Relaxed structures from a DFT study of an O vacancy near the interface of amorphous Al2O3 on amorphous InGaZn4O7

They can include metastable forms and reference structures, such as a clean host or a free molecule. Learned potentials proposed many of the starting structures, and made any amorphous part.

A reaction's end (Al52Ga11H2In11O154Zn44, charge +2), relaxed in HSE06:
274
Lattice="11 0 0 0 11 0 0 0 25.5228" pbc="T T T"
Al 3.625 1.342 0.043
Zn 3.573 4.373 0.053
Zn 0.561 1.329 0.183
O 5.519 3.868 0.169
O 8.573 7.756 0.186
Al 10.701 4.573 0.347
Zn 2.255 6.967 0.373
Zn 10.529 7.901 0.428
Zn 5.103 8.641 0.392
Ga 6.649 0.495 0.507
O 7.006 9.727 0.585
In 7.589 5.825 0.676
O 3.213 8.835 0.78
Zn 8.627 2.3 1.407
O 3.005 5.599 1.431
O 6.03 7.199 1.429
O 3.957 1.871 1.7
O 10.439 1.557 1.823
O 6.875 1.361 2.111
O 7.78 3.979 2.065
O 10.875 4.466 2.133
O 0.883 7.596 2.097
In 7.753 8.445 2.118
In 5.735 3.191 2.25
Zn 4.474 6.52 2.365
Zn 1.369 5.693 2.567
O 8.681 6.588 2.571
Zn 2.379 8.89 2.604
Zn 10.701 10.89 2.758
O 9.544 9.351 2.948
Ga 3.067 0.959 3.045
O 1.684 10.681 3.033
Zn 0.34 2.78 3.161
O 4.902 4.873 3.289
Zn 10.489 7.677 3.515
In 8.95 4.812 3.636
O 3.811 7.908 3.613
O 6.967 9.579 3.641
O 4.402 0.002 3.85
Zn 6.313 0.628 3.844
O 2.178 2.423 3.829
O 5.512 2.531 4.365
O 1.973 5.447 4.441
Zn 5.286 8.953 4.427
In 3.476 3.852 4.582
Ga 8.656 10.002 4.588
O 10.217 3.386 4.704
O 10.293 0.157 4.769
Zn 5.777 5.726 4.81
O 0.949 8.389 4.848
O 9.966 6.312 5.027
Zn 2.624 7.296 5.056
Zn 1.081 10.343 5.057
O 7.678 0.418 5.345
O 7.588 5.003 5.28
O 6.369 7.367 5.548
Zn 4.27 0.475 5.733
In 0.398 4.838 5.724
O 8.937 8.638 5.798
Zn 9.402 1.541 5.89
Ga 8.146 6.863 5.884
O 4.639 4.651 6.056
O 2.401 0.207 6.203
In 6.436 3.232 6.158
O 5.088 9.738 6.203
In 10.775 7.978 6.561
O 1.778 3.571 6.704
O 3.26 7.712 6.828
Zn 1.452 1.67 6.879
Zn 6.645 10.782 6.896
O 5.377 1.453 7.054
O 8.163 2.43 7.128
Zn 5.31 8.096 7.184
O 0.559 6.177 7.4
Zn 2.774 9.574 7.437
O 10.697 1.45 7.585
O 0.783 9.381 7.618
O 8.698 6.887 7.724
Zn 4.659 5.112 7.931
O 6.221 4.026 8.19
Zn 2.311 6.8 8.207
Zn 9.668 2.84 8.477
Ga 1.929 3.801 8.545
O 5.581 6.752 8.527
O 6.795 9.674 8.466
Zn 4.187 1.184 8.572
Zn 0.068 10.83 8.635
Zn 6.916 2.297 8.725
Zn 7.278 5.646 8.728
Zn 10.232 5.742 8.884
O 3.819 10.305 8.931
O 2.577 2.154 9.032
O 3.095 5.104 9.093
In 8.323 8.482 9.128
O 8.768 4.48 9.22
O 0.356 4.027 9.426
O 9.507 10.104 9.684
O 5.651 1.392 9.948
O 2.4 7.712 9.856
O 8.534 2.041 10.065
Zn 5.686 10.232 10.062
O 10.404 7.096 10.268
O 1.143 10.967 10.297
O 7.537 7.077 10.435
Zn 5.545 7.298 10.381
Ga 8.512 0.338 10.734
In 2.839 9.622 10.687
Ga 8.374 3.744 10.903
In 2.114 1.683 11.042
Ga 1.06 7.269 10.97
Zn 3.51 5.133 11.062
O 4.75 8.854 11.224
Zn 10.748 9.937 11.35
Ga 5.42 2.419 11.423
O 6.621 3.84 11.403
Zn 0.332 4.381 11.372
O 7.156 10.364 11.362
O 3.763 3.254 11.688
O 9.514 4.879 11.809
Zn 8.971 6.92 11.782
O 3.426 0.319 11.893
O 4.911 6.151 11.927
O 1.681 5.762 11.98
O 1.179 8.784 12.004
O 9.669 0.339 12.169
O 0.649 2.639 12.169
O 9.417 8.583 12.749
Zn 6.4 5.282 12.759
Zn 4.773 7.902 12.946
Zn 7.803 9.647 13.031
Ga 10.136 1.838 13.065
O 5.615 1.579 13.158
O 8.503 2.738 13.163
Al 4.052 0.59 13.496
Zn 9.177 4.668 13.738
Al 2.028 6.136 13.738
O 7.95 6.147 13.656
Zn 0.106 8.628 13.667
Zn 4.156 3.436 13.777
O 3.061 7.561 13.849
O 6.351 8.362 14.097
Ga 7.005 2.371 14.195
Zn 1.446 2.784 14.206
O 3.135 1.831 14.252
O 6.069 4.058 14.336
O 2.641 4.612 14.414
O 4.201 10.038 14.421
O 0.103 1.306 14.467
O 10.722 3.967 14.479
O 0.523 6.809 14.458
O 7.218 10.679 14.624
O 1.266 9.711 14.837
Al 7.51 7.297 14.956
Al 2.845 8.913 14.961
Al 5.804 9.785 15.271
Al 0.346 0.038 15.58
O 9.046 7.839 15.843
O 7.73 1.904 15.855
Al 10.633 6.964 15.94
Al 8.096 0.209 16.026
O 9.686 10.445 15.968
Al 5.882 4.778 16.069
O 4.269 5.678 16.093
O 4.65 3.219 16.25
Al 10.807 3.877 16.189
Al 3.149 4.24 16.243
O 6.714 6.408 16.211
O 1.533 3.304 16.347
H 1.614 6.142 16.271
O 5.36 0.154 16.601
O 3.071 8.269 16.577
O 10.1 5.489 16.682
O 6.407 8.899 16.708
O 7.396 4.196 16.993
H 1.459 5.903 16.97
O 0.858 0.586 17.085
O 0.239 8.223 17.076
Al 9.665 9.068 17.053
Al 4.886 1.756 17.203
O 9.839 2.983 17.28
Al 1.618 2.001 17.596
Al 7.964 2.571 17.565
Al 3.612 6.468 17.559
Al 8.594 5.299 17.659
Al 6.449 7.446 17.814
O 7.761 10.964 17.764
Al 1.854 8.6 17.857
O 3.291 1.516 17.965
O 3.018 4.741 17.972
Al 6.106 10.227 18.017
O 6.211 2.345 18.271
O 5.09 6.511 18.511
O 7.821 6.597 18.563
O 2.418 7.168 18.659
O 9.466 9.438 18.744
O 2.207 10.012 18.812
O 1.098 2.938 18.981
O 8.816 1.89 19.082
O 5.965 8.793 19.083
Al 10.21 3.064 19.16
O 9.162 4.553 19.198
O 5.104 0.129 19.339
Al 8.95 0.145 19.299
Al 3.337 0.293 19.256
Al 2.518 4.181 19.571
Al 5.771 3.101 19.78
O 3.972 3.117 20.123
O 6.482 4.692 20.114
O 1.13 5.294 20.101
O 0.732 8.403 20.132
Al 10.004 8.496 20.116
Al 8.178 5.629 20.227
Al 5.214 5.913 20.171
O 10.678 0.256 20.28
Al 2.025 6.953 20.376
Al 1.177 10.139 20.431
O 9.318 6.999 20.509
Al 5.05 8.63 20.598
O 7.755 10.805 20.588
O 3.572 5.571 20.658
O 2.458 0.388 20.785
Al 6.108 0.342 20.908
O 10.531 3.017 20.984
O 3.319 8.316 20.988
O 5.916 2.065 21.188
O 5.877 7.159 21.229
Al 0.562 4.359 21.454
Al 10.752 1.414 21.703
O 9.532 9.19 21.68
O 5.295 9.976 21.675
Al 4.264 2.627 21.874
O 2.193 3.757 22.039
O 8.374 5.554 22.075
O 1.838 6.636 22.162
Al 9.03 7.294 22.24
Al 8.408 10.478 22.261
O 0.952 10.066 22.359
O 9.236 1.119 22.542
Al 3.286 5.33 22.539
Al 2.359 0.304 22.583
O 3.964 1.134 22.77
O 4.722 4.084 22.827
Al 2.985 8.063 22.768
O 1.085 1.605 22.941
O 6.837 0.314 23.002
O 10.787 4.815 22.985
O 7.635 7.944 23.037
Al 5.981 7.22 23.127
O 4.218 6.819 23.174
O 10.447 7.494 23.299
O 7.561 3.377 23.413
Al 8.963 4.573 23.374
Al 10.625 9.311 23.391
Al 5.069 10.552 23.405
O 3.258 9.839 23.492
Al 7.897 1.657 23.557
Al 0.825 6.351 23.677
Al 1.655 3.256 23.779
O 8.973 9.948 23.921
Al 6.049 4.215 24.017
O 2.28 5.077 24.095
O 5.751 8.865 24.105
O 6.541 5.876 24.239
O 1.944 7.863 24.234
Al 7.71 8.892 24.579
O 3.03 2.725 24.754
Al 2.129 9.568 25.016
O 5.051 0.405 25.091
O 0.402 3.156 25.099
O 9.085 4.729 25.148
O 0.31 9.541 25.093
O 8.016 1.467 25.277
O 0.355 6.142 25.439
O 2.185 0.314 25.517
